Relaxed point defects in Si (Fd-3m)

Each is one defect in a periodic cell, named by the atoms that it adds and removes. Nearby atoms may have rearranged, and its site needn't be the most stable one. Unless it was free, the lattice is the bulk crystal's, which may come from another functional.

One Si vacancy (Si53, charge -2), loosely relaxed in r2SCAN:
53
Lattice="8.1662 -8.1662 0 8.1662 0 8.1662 0 -8.1662 8.1662" pbc="T T T"
Si 4.835 -3.486 2.001
Si 1.844 -0.477 2.105
Si 6.326 -7.43 3.223
Si 8.853 -10.207 3.431
Si 3.444 -4.793 3.389
Si 4.824 -6.184 4.707
Si 7.538 -3.468 4.709
Si 2.074 -3.431 4.747
Si 4.79 -0.728 4.741
Si 7.462 -8.845 4.757
Si 10.21 -6.1 4.762
Si 8.866 -12.935 6.121
Si 6.089 -10.179 6.137
Si 11.583 -10.228 6.122
Si 8.854 -7.494 6.12
Si 6.128 -4.774 6.091
Si 3.335 -7.425 6.175
Si 7.48 -11.569 7.449
Si 12.922 -6.116 7.45
Si 10.214 -8.861 7.481
Si 4.714 -8.819 7.492
Si 7.486 -6.126 7.475
Si 4.775 -3.42 7.486
Si 10.181 -3.357 7.497
Si 1.835 -6.179 7.661
Si 7.517 -0.467 7.66
Si 6.326 -13.135 8.775
Si 11.542 -12.942 8.822
Si 8.849 -10.229 8.845
Si 14.295 -10.181 8.821
Si 11.585 -7.496 8.84
Si 3.326 -10.132 8.88
Si 6.115 -7.481 8.85
Si 8.837 -4.754 8.853
Si 8.166 -14.969 9.519
Si 10.202 -11.596 10.224
Si 7.489 -8.853 10.196
Si 12.958 -8.837 10.226
Si 4.746 -6.12 10.207
Si 10.213 -6.13 10.191
Si 7.476 -3.38 10.207
Si 8.807 -13.138 11.383
Si 6.152 -10.263 11.547
Si 11.573 -15.66 11.603
Si 14.278 -12.917 11.569
Si 11.552 -10.189 11.559
Si 8.848 -7.486 11.57
Si 12.912 -11.544 12.924
Si 7.476 -6.121 12.923
Si 10.201 -8.84 12.96
Si 14.278 -15.674 14.282
Si 11.544 -12.888 14.299
Si 8.792 -10.145 14.344

One Si vacancy (Si53, charge -4), loosely relaxed in r2SCAN:
53
Lattice="8.1662 -8.1662 0 8.1662 0 8.1662 0 -8.1662 8.1662" pbc="T T T"
Si 7.67 -6.173 1.802
Si 1.979 -0.505 1.805
Si 4.749 -3.416 2.068
Si 8.95 -10.143 3.325
Si 6.2 -7.379 3.315
Si 3.392 -4.779 3.47
Si 7.517 -8.815 4.669
Si 10.22 -6.114 4.701
Si 4.721 -6.202 4.82
Si 1.967 -3.454 4.826
Si 7.496 -3.404 4.796
Si 4.758 -0.666 4.797
Si 6.156 -10.169 6.076
Si 11.565 -10.248 6.142
Si 8.86 -7.473 6.094
Si 6.084 -4.768 6.141
Si 8.904 -13.08 6.323
Si 3.25 -7.418 6.313
Si 7.484 -11.565 7.442
Si 4.756 -8.844 7.441
Si 10.211 -8.839 7.476
Si 7.49 -6.125 7.476
Si 12.958 -6.098 7.462
Si 10.234 -3.378 7.464
Si 4.714 -3.452 7.563
Si 7.731 -0.442 7.62
Si 1.412 -6.738 8.103
Si 11.375 -13.117 8.72
Si 14.373 -10.129 8.741
Si 8.843 -10.213 8.848
Si 6.113 -7.491 8.848
Si 11.591 -7.47 8.838
Si 8.86 -4.746 8.838
Si 6.145 -12.911 8.873
Si 3.416 -10.189 8.874
Si 10.236 -11.596 10.168
Si 7.489 -8.841 10.22
Si 13.001 -8.823 10.171
Si 4.729 -6.097 10.167
Si 10.213 -6.119 10.21
Si 7.508 -3.338 10.173
Si 11.564 -15.694 11.52
Si 8.809 -12.927 11.525
Si 14.316 -12.92 11.517
Si 11.582 -10.178 11.516
Si 6.119 -10.209 11.602
Si 8.853 -7.478 11.604
Si 12.953 -11.544 12.875
Si 10.254 -8.835 12.952
Si 7.496 -6.078 12.953
Si 14.345 -15.669 14.325
Si 11.584 -12.916 14.253
Si 8.833 -10.157 14.325

One Si vacancy (Si53, charge +1, atomic moments summing to 0.4 μB), loosely relaxed in r2SCAN:
53
Lattice="8.1662 -8.1662 0 8.1662 0 8.1662 0 -8.1662 8.1662" pbc="T T T"
Si 7.409 -6.067 2.11
Si 4.762 -3.403 2.078
Si 2.103 -0.756 2.112
Si 8.814 -10.222 3.405
Si 6.108 -7.515 3.406
Si 3.391 -4.775 3.405
Si 7.482 -8.848 4.77
Si 4.755 -6.111 4.773
Si 10.205 -6.127 4.768
Si 2.055 -3.411 4.774
Si 7.466 -3.396 4.772
Si 4.768 -0.698 4.772
Si 8.825 -12.939 6.134
Si 6.12 -10.212 6.117
Si 11.568 -10.209 6.131
Si 3.395 -7.504 6.132
Si 8.844 -7.488 6.124
Si 6.122 -4.764 6.131
Si 7.488 -11.552 7.477
Si 4.78 -8.844 7.476
Si 10.205 -8.846 7.478
Si 2.095 -6.074 7.464
Si 7.486 -6.126 7.478
Si 12.908 -6.127 7.477
Si 4.763 -3.402 7.481
Si 10.204 -3.422 7.478
Si 7.432 -0.729 7.482
Si 6.119 -12.927 8.802
Si 3.405 -10.211 8.802
Si 8.846 -10.201 8.845
Si 6.132 -7.486 8.845
Si 11.558 -7.488 8.846
Si 8.844 -4.772 8.846
Si 11.578 -12.92 8.862
Si 14.276 -10.22 8.869
Si 10.212 -11.552 10.197
Si 12.907 -8.851 10.203
Si 7.491 -8.841 10.2
Si 4.781 -6.12 10.198
Si 10.202 -6.129 10.202
Si 7.479 -3.423 10.202
Si 11.575 -15.622 11.563
Si 8.877 -12.925 11.561
Si 14.287 -12.931 11.576
Si 6.135 -10.196 11.568
Si 11.566 -10.211 11.576
Si 8.845 -7.486 11.568
Si 12.927 -11.57 12.924
Si 10.208 -8.843 12.92
Si 7.487 -6.126 12.92
Si 14.3 -15.628 14.302
Si 11.567 -12.93 14.281
Si 8.872 -10.194 14.304

One Si vacancy (Si53, charge -1, atomic moments summing to 0.4 μB), loosely relaxed in r2SCAN:
53
Lattice="8.1662 -8.1662 0 8.1662 0 8.1662 0 -8.1662 8.1662" pbc="T T T"
Si 4.824 -3.466 2.023
Si 1.889 -0.536 2.089
Si 6.292 -7.465 3.201
Si 8.841 -10.218 3.418
Si 3.433 -4.791 3.387
Si 7.463 -8.849 4.746
Si 4.823 -6.182 4.696
Si 7.526 -3.469 4.698
Si 10.216 -6.113 4.752
Si 2.072 -3.428 4.75
Si 4.782 -0.721 4.751
Si 8.865 -12.926 6.135
Si 6.09 -10.183 6.13
Si 11.577 -10.225 6.119
Si 8.847 -7.492 6.105
Si 6.135 -4.786 6.078
Si 3.339 -7.432 6.185
Si 7.486 -11.559 7.463
Si 10.211 -8.852 7.468
Si 4.73 -8.821 7.495
Si 7.488 -6.129 7.47
Si 12.917 -6.126 7.464
Si 4.781 -3.428 7.458
Si 10.179 -3.37 7.496
Si 1.869 -6.146 7.68
Si 7.471 -0.52 7.679
Si 6.276 -13.079 8.79
Si 11.565 -12.92 8.827
Si 8.858 -10.213 8.841
Si 14.266 -10.214 8.839
Si 11.569 -7.498 8.842
Si 3.342 -10.148 8.858
Si 6.123 -7.478 8.851
Si 8.836 -4.765 8.85
Si 8.164 -14.968 9.522
Si 10.23 -11.563 10.21
Si 12.928 -8.856 10.22
Si 7.494 -8.848 10.195
Si 4.759 -6.112 10.203
Si 10.206 -6.134 10.198
Si 7.473 -3.4 10.204
Si 8.858 -13.092 11.368
Si 11.579 -15.652 11.581
Si 14.284 -12.925 11.578
Si 6.149 -10.24 11.55
Si 11.55 -10.184 11.591
Si 8.838 -7.482 11.576
Si 12.918 -11.555 12.93
Si 7.482 -6.118 12.943
Si 10.192 -8.824 12.967
Si 14.28 -15.666 14.294
Si 11.545 -12.891 14.297
Si 8.802 -10.142 14.348

One Si vacancy (Si53, charge -3, atomic moments summing to 0.4 μB), loosely relaxed in r2SCAN:
53
Lattice="8.1662 -8.1662 0 8.1662 0 8.1662 0 -8.1662 8.1662" pbc="T T T"
Si 7.663 -6.189 1.865
Si 1.982 -0.506 1.866
Si 4.752 -3.41 2.061
Si 8.921 -10.15 3.337
Si 6.185 -7.406 3.335
Si 3.394 -4.772 3.448
Si 7.515 -8.817 4.699
Si 10.221 -6.108 4.727
Si 4.723 -6.181 4.812
Si 1.987 -3.447 4.817
Si 7.488 -3.404 4.788
Si 4.76 -0.678 4.788
Si 6.154 -10.179 6.084
Si 11.573 -10.248 6.14
Si 8.86 -7.471 6.109
Si 6.083 -4.758 6.137
Si 8.9 -13.077 6.276
Si 3.259 -7.421 6.269
Si 7.499 -11.576 7.461
Si 4.755 -8.831 7.455
Si 10.216 -8.845 7.474
Si 7.485 -6.115 7.474
Si 12.955 -6.11 7.462
Si 10.22 -3.38 7.46
Si 4.719 -3.448 7.568
Si 7.721 -0.446 7.609
Si 1.426 -6.736 8.079
Si 11.384 -13.111 8.723
Si 14.372 -10.125 8.743
Si 3.398 -10.176 8.849
Si 8.849 -10.209 8.849
Si 6.119 -7.482 8.847
Si 11.585 -7.472 8.836
Si 8.859 -4.749 8.836
Si 6.155 -12.932 8.856
Si 10.24 -11.589 10.172
Si 7.486 -8.843 10.212
Si 12.991 -8.825 10.171
Si 4.74 -6.091 10.171
Si 10.214 -6.118 10.205
Si 7.504 -3.343 10.17
Si 11.572 -15.667 11.535
Si 8.829 -12.925 11.533
Si 14.313 -12.908 11.522
Si 11.591 -10.183 11.521
Si 6.122 -10.21 11.588
Si 8.851 -7.481 11.585
Si 12.951 -11.546 12.891
Si 10.242 -8.838 12.939
Si 7.491 -6.094 12.939
Si 14.336 -15.672 14.311
Si 11.587 -12.913 14.266
Si 8.829 -10.16 14.311

One interstitial Si atom (Si55, charge -2), loosely relaxed in r2SCAN:
55
Lattice="8.1662 -8.1662 0 8.1662 0 8.1662 0 -8.1662 8.1662" pbc="T T T"
Si 4.769 -3.393 2.035
Si 7.445 -6.078 2.178
Si 2.082 -0.729 2.183
Si 3.413 -4.75 3.409
Si 8.823 -10.21 3.454
Si 6.126 -7.502 3.458
Si 7.472 -8.858 4.819
Si 4.747 -6.143 4.759
Si 10.225 -6.111 4.82
Si 2.035 -3.391 4.753
Si 7.497 -3.409 4.753
Si 4.784 -0.656 4.765
Si 8.86 -12.903 6.118
Si 11.579 -10.201 6.122
Si 3.379 -7.475 6.134
Si 6.118 -4.769 6.119
Si 6.112 -10.208 6.181
Si 8.846 -7.483 6.155
Si 7.479 -11.583 7.502
Si 4.721 -8.849 7.51
Si 10.222 -8.848 7.501
Si 2.017 -6.115 7.481
Si 7.472 -6.118 7.503
Si 12.98 -6.117 7.513
Si 4.76 -3.409 7.493
Si 10.217 -3.382 7.503
Si 7.492 -0.711 7.481
Si 7.919 -14.787 8.242
Si 1.581 -8.372 8.248
Si 6.141 -12.924 8.901
Si 11.541 -12.95 8.864
Si 3.388 -10.205 8.898
Si 8.848 -10.217 8.861
Si 14.303 -10.202 8.87
Si 6.104 -7.492 8.865
Si 11.592 -7.477 8.861
Si 8.849 -4.753 8.861
Si 10.207 -11.579 10.224
Si 7.483 -8.849 10.216
Si 12.947 -8.844 10.227
Si 4.743 -6.127 10.224
Si 10.218 -6.118 10.216
Si 7.485 -3.395 10.224
Si 11.57 -15.636 11.627
Si 8.87 -12.929 11.622
Si 14.287 -12.931 11.59
Si 6.119 -10.212 11.58
Si 11.572 -10.209 11.591
Si 8.849 -7.483 11.569
Si 10.203 -8.851 12.927
Si 7.494 -6.116 12.928
Si 12.929 -11.571 12.964
Si 14.32 -15.657 14.31
Si 8.839 -10.231 14.288
Si 11.578 -12.933 14.352

One interstitial Si atom (Si55, charge +1, atomic moments summing to 0.3 μB), loosely relaxed in r2SCAN:
55
Lattice="8.1662 -8.1662 0 8.1662 0 8.1662 0 -8.1662 8.1662" pbc="T T T"
Si 7.426 -6.067 1.963
Si 4.762 -3.404 2.018
Si 2.102 -0.74 1.957
Si 8.866 -7.481 3.324
Si 8.854 -10.264 3.355
Si 6.067 -7.48 3.355
Si 3.388 -4.779 3.352
Si 7.433 -8.896 4.714
Si 4.735 -6.112 4.719
Si 10.267 -6.063 4.723
Si 2.055 -3.432 4.719
Si 7.474 -3.371 4.72
Si 4.792 -0.691 4.719
Si 8.838 -12.941 6.081
Si 6.101 -10.237 6.125
Si 11.575 -10.213 6.064
Si 3.391 -7.494 6.082
Si 8.849 -7.482 6.087
Si 6.117 -4.755 6.064
Si 7.499 -11.577 7.439
Si 10.219 -8.858 7.417
Si 4.758 -8.835 7.435
Si 2.051 -6.114 7.43
Si 7.473 -6.111 7.415
Si 12.934 -6.139 7.441
Si 4.764 -3.4 7.423
Si 10.191 -3.396 7.44
Si 7.476 -0.688 7.43
Si 8.846 -15.649 8.781
Si 6.068 -12.877 8.773
Si 11.575 -12.923 8.793
Si 3.457 -10.267 8.77
Si 8.844 -10.197 8.791
Si 14.285 -10.212 8.796
Si 6.132 -7.486 8.788
Si 11.557 -7.486 8.792
Si 8.844 -4.773 8.792
Si 10.219 -11.551 10.13
Si 12.911 -8.859 10.131
Si 7.49 -8.838 10.146
Si 4.78 -6.11 10.129
Si 10.199 -6.131 10.147
Si 7.473 -3.42 10.131
Si 11.621 -15.653 11.523
Si 8.841 -12.876 11.522
Si 14.29 -12.93 11.53
Si 6.138 -10.193 11.518
Si 11.565 -10.207 11.529
Si 8.845 -7.486 11.523
Si 12.929 -11.567 12.873
Si 10.207 -8.846 12.875
Si 7.484 -6.124 12.873
Si 14.301 -15.643 14.248
Si 8.852 -10.195 14.248
Si 11.601 -12.894 14.304

One interstitial Si atom (Si55, charge -1, atomic moments summing to 0.3 μB), loosely relaxed in r2SCAN:
55
Lattice="8.1662 -8.1662 0 8.1662 0 8.1662 0 -8.1662 8.1662" pbc="T T T"
Si 4.766 -3.398 2.055
Si 7.433 -6.064 2.183
Si 2.1 -0.734 2.183
Si 8.822 -10.214 3.448
Si 3.406 -4.759 3.419
Si 6.116 -7.508 3.451
Si 7.475 -8.855 4.808
Si 4.748 -6.143 4.767
Si 10.222 -6.113 4.812
Si 2.029 -3.403 4.762
Si 7.497 -3.406 4.756
Si 4.777 -0.662 4.762
Si 8.84 -12.913 6.128
Si 11.572 -10.203 6.12
Si 3.394 -7.496 6.141
Si 6.121 -4.768 6.12
Si 6.118 -10.209 6.18
Si 8.848 -7.485 6.155
Si 7.476 -11.581 7.513
Si 4.741 -8.855 7.516
Si 10.22 -8.852 7.499
Si 2.06 -6.088 7.465
Si 7.477 -6.117 7.498
Si 12.96 -6.115 7.517
Si 4.762 -3.403 7.481
Si 10.219 -3.383 7.513
Si 7.459 -0.727 7.452
Si 7.95 -14.786 8.222
Si 1.56 -8.363 8.224
Si 6.121 -12.918 8.906
Si 11.561 -12.935 8.878
Si 3.408 -10.216 8.905
Si 8.845 -10.21 8.863
Si 14.295 -10.207 8.877
Si 6.117 -7.489 8.864
Si 11.579 -7.48 8.864
Si 8.85 -4.758 8.862
Si 10.208 -11.567 10.225
Si 7.481 -8.85 10.219
Si 12.934 -8.846 10.225
Si 4.761 -6.124 10.225
Si 10.214 -6.119 10.219
Si 7.487 -3.402 10.225
Si 11.579 -15.626 11.62
Si 8.876 -12.922 11.617
Si 14.288 -12.927 11.594
Si 6.122 -10.211 11.584
Si 11.572 -10.21 11.594
Si 8.847 -7.486 11.569
Si 10.201 -8.85 12.927
Si 7.49 -6.125 12.927
Si 12.929 -11.569 12.966
Si 14.295 -15.645 14.306
Si 8.849 -10.231 14.291
Si 11.575 -12.929 14.351
